Relaxed surfaces of LaPdCuGa2 (P4/nmm)

Miller indices refer to the conventional cell with roughly a = 4.4 Å, c = 10.0 Å. A slab's termination, or an adsorbate's site, needn't be the most stable one. Unless it was free, the lattice is the bulk crystal's, which may come from another functional.

A (112) slab with Ga10La8Pd6 beyond the crystal's formula (Cu12Ga34La20Pd18), relaxed in r2SCAN:
84
Lattice="11.7753 0 0 0 12.3313 0 0 0 27.3919" pbc="T T F"
Pd 4.751 0 8.353
Ga 2.624 1.393 8.377
Ga 2.771 4.897 8.426
Ga 2.771 7.434 8.426
Ga 2.624 10.938 8.377
La 11.633 3.172 8.676
La 11.633 9.159 8.676
La 5.688 2.922 8.801
La 5.688 9.41 8.801
Pd 0.632 0 9.035
Pd 0.639 6.166 9.044
Ga 6.984 0 9.508
Ga 8.706 3.096 10.236
Pd 2.83 3.158 10.227
Pd 2.83 9.173 10.227
Ga 8.706 9.235 10.236
La 9.655 6.166 10.973
La 9.787 0 11.06
Ga 1.028 1.472 11.08
Ga 1.028 10.86 11.08
La 4.068 0 11.245
Cu 6.86 4.407 11.242
Ga 0.992 4.764 11.151
La 4.123 6.166 11.241
Ga 0.992 7.568 11.151
Cu 6.86 7.924 11.242
Cu 6.878 1.752 11.264
Cu 6.878 10.579 11.264
Pd 10.865 3.096 11.649
Pd 10.865 9.235 11.649
Ga 4.857 3.081 11.757
Ga 4.857 9.251 11.757
Ga 7.032 6.166 12.925
Ga 7.08 0 12.975
Pd 1.385 0 13.124
Pd 1.451 6.166 13.201
Ga 11.206 1.539 13.696
Cu 5.318 1.665 13.696
La 2.331 3.091 13.658
La 8.306 3.091 13.734
Cu 5.318 4.497 13.696
Ga 11.206 4.682 13.696
Ga 11.206 7.649 13.696
Cu 5.318 7.834 13.696
La 2.331 9.241 13.658
La 8.306 9.241 13.734
Cu 5.318 10.667 13.696
Ga 11.206 10.792 13.696
Pd 9.185 6.166 14.191
Pd 9.252 0 14.268
Ga 3.557 0 14.417
Ga 3.605 6.166 14.467
Ga 5.78 3.081 15.635
Ga 5.78 9.251 15.635
Pd 11.547 3.096 15.743
Pd 11.547 9.235 15.743
La 6.569 0 16.147
Cu 3.759 1.752 16.128
Cu 3.759 10.579 16.128
Cu 3.777 4.407 16.15
Ga 9.645 4.764 16.241
La 6.514 6.166 16.151
Ga 9.645 7.568 16.241
Cu 3.777 7.924 16.15
La 0.85 0 16.332
Ga 9.609 1.472 16.312
Ga 9.609 10.86 16.312
La 0.982 6.166 16.419
Ga 1.931 3.096 17.156
Pd 7.807 3.158 17.165
Ga 1.931 9.235 17.156
Pd 7.807 9.173 17.165
Ga 3.653 0 17.883
Pd 9.998 6.166 18.348
Pd 10.005 0 18.357
La 4.949 2.922 18.591
La 4.949 9.41 18.591
La 10.779 3.172 18.715
La 10.779 9.159 18.715
Pd 5.886 0 19.039
Ga 8.013 1.393 19.015
Ga 7.866 4.897 18.966
Ga 7.866 7.434 18.966
Ga 8.013 10.938 19.015

A (112) slab with Ga10La8Pd6 beyond the crystal's formula (Cu12Ga34La20Pd18), relaxed in r2SCAN:
84
Lattice="11.7753 0 0 0 12.3313 0 0 0 27.3919" pbc="T T F"
Ga 2.829 1.605 8.206
Pd 4.892 0.111 8.309
Ga 2.89 4.312 8.269
Ga 2.797 11.078 8.324
La 11.704 3.032 8.72
La 5.858 3.062 8.723
La 0.047 9.378 8.747
La 5.707 9.354 8.748
Pd 0.919 0.175 9.196
Pd 1.178 5.906 9.194
Ga 6.644 6.154 9.511
Ga 6.984 12.32 9.589
Ga 8.728 3.115 10.21
Pd 2.723 9.307 10.18
Ga 8.688 9.266 10.181
Pd 2.793 2.976 10.491
La 9.736 6.173 11.021
La 9.763 0.008 11.061
La 3.892 6.123 11.057
Ga 0.999 7.587 11.098
Cu 6.805 7.894 11.144
La 4.027 0.069 11.227
Cu 6.867 4.442 11.222
Ga 0.993 10.939 11.207
Ga 0.929 1.51 11.323
Cu 6.894 1.808 11.272
Ga 0.953 4.606 11.282
Cu 6.8 10.544 11.259
Pd 10.835 9.236 11.537
Pd 10.747 3.105 11.718
Ga 4.804 9.186 11.668
Ga 4.908 3.142 11.795
Ga 7.006 0.011 12.929
Ga 7.013 6.178 12.972
Pd 1.406 6.164 13.208
Pd 1.41 0.003 13.275
Ga 11.201 7.703 13.613
Cu 5.288 7.81 13.639
La 2.354 9.219 13.646
La 8.262 9.223 13.564
Cu 5.305 10.613 13.63
Ga 11.201 10.751 13.632
La 8.283 3.112 13.746
Ga 11.211 1.58 13.76
Cu 5.332 1.719 13.762
La 2.375 3.108 13.828
Cu 5.349 4.521 13.753
Ga 11.211 4.629 13.779
Pd 9.227 12.328 14.117
Pd 9.231 6.167 14.184
Ga 3.624 6.153 14.42
Ga 3.631 12.32 14.463
Ga 5.729 9.189 15.597
Ga 5.833 3.146 15.724
Pd 11.665 9.226 15.674
Pd 11.577 3.095 15.855
Cu 3.837 1.787 16.133
Ga 9.684 7.725 16.11
Cu 3.743 10.523 16.12
Ga 9.708 10.821 16.068
Ga 9.644 1.392 16.185
Cu 3.832 4.437 16.248
Cu 3.77 7.889 16.17
La 6.61 12.262 16.165
Ga 9.638 4.744 16.294
La 6.745 6.208 16.335
La 0.874 12.324 16.331
La 0.901 6.158 16.371
Pd 7.844 9.355 16.901
Pd 7.914 3.024 17.212
Ga 1.949 3.065 17.21
Ga 1.909 9.216 17.182
Ga 3.653 0.011 17.803
Ga 3.993 6.177 17.881
Pd 9.459 6.425 18.197
Pd 9.718 12.157 18.196
La 4.93 2.977 18.644
La 10.59 2.954 18.645
La 4.779 9.269 18.669
La 10.708 9.299 18.672
Ga 7.84 1.254 19.068
Ga 7.747 8.019 19.123
Pd 5.745 12.221 19.083
Ga 7.808 10.726 19.186

A (112) slab with Cu10La4Pd2 beyond the crystal's formula (Cu16Ga12La10Pd8), relaxed in r2SCAN:
46
Lattice="6.1656 0 0 0 11.7753 0 0 0 26.2063" pbc="T T F"
La 0 1.26 7.972
Cu 1.911 3.716 8.122
Cu 4.254 3.716 8.122
Cu 1.863 10.51 8.142
Cu 4.303 10.51 8.142
Pd 3.083 1.237 8.267
La 0 7.481 8.297
Cu 3.083 8.548 9.024
Pd 0 4.516 9.53
Ga 0 10.362 9.766
Ga 1.67 2.625 10.31
Ga 4.495 2.625 10.31
La 3.083 5.702 10.472
La 3.083 11.322 10.69
Cu 1.339 8.456 10.77
Cu 4.827 8.456 10.77
Pd 0 0.824 11.036
Ga 0 6.436 11.144
Pd 3.083 2.981 12.359
Ga 3.083 8.661 12.548
La 0 3.908 12.984
Ga 1.533 1.045 13.103
Ga 4.633 1.045 13.103
Cu 1.381 6.933 13.103
Cu 4.785 6.933 13.103
La 0 9.957 13.222
Ga 3.083 5.205 13.659
Pd 3.083 10.884 13.848
Ga 0 7.43 15.063
Pd 0 1.267 15.171
Cu 1.339 5.409 15.436
Cu 4.827 5.409 15.436
La 3.083 2.544 15.516
La 3.083 8.163 15.734
Ga 1.67 11.24 15.897
Ga 4.495 11.24 15.897
Ga 0 3.503 16.44
Pd 0 9.349 16.676
Cu 3.083 5.318 17.182
Pd 3.083 0.853 17.939
La 0 6.384 17.91
Cu 1.863 3.355 18.064
Cu 4.303 3.355 18.064
Cu 1.911 10.15 18.084
Cu 4.254 10.15 18.084
La 0 0.83 18.234
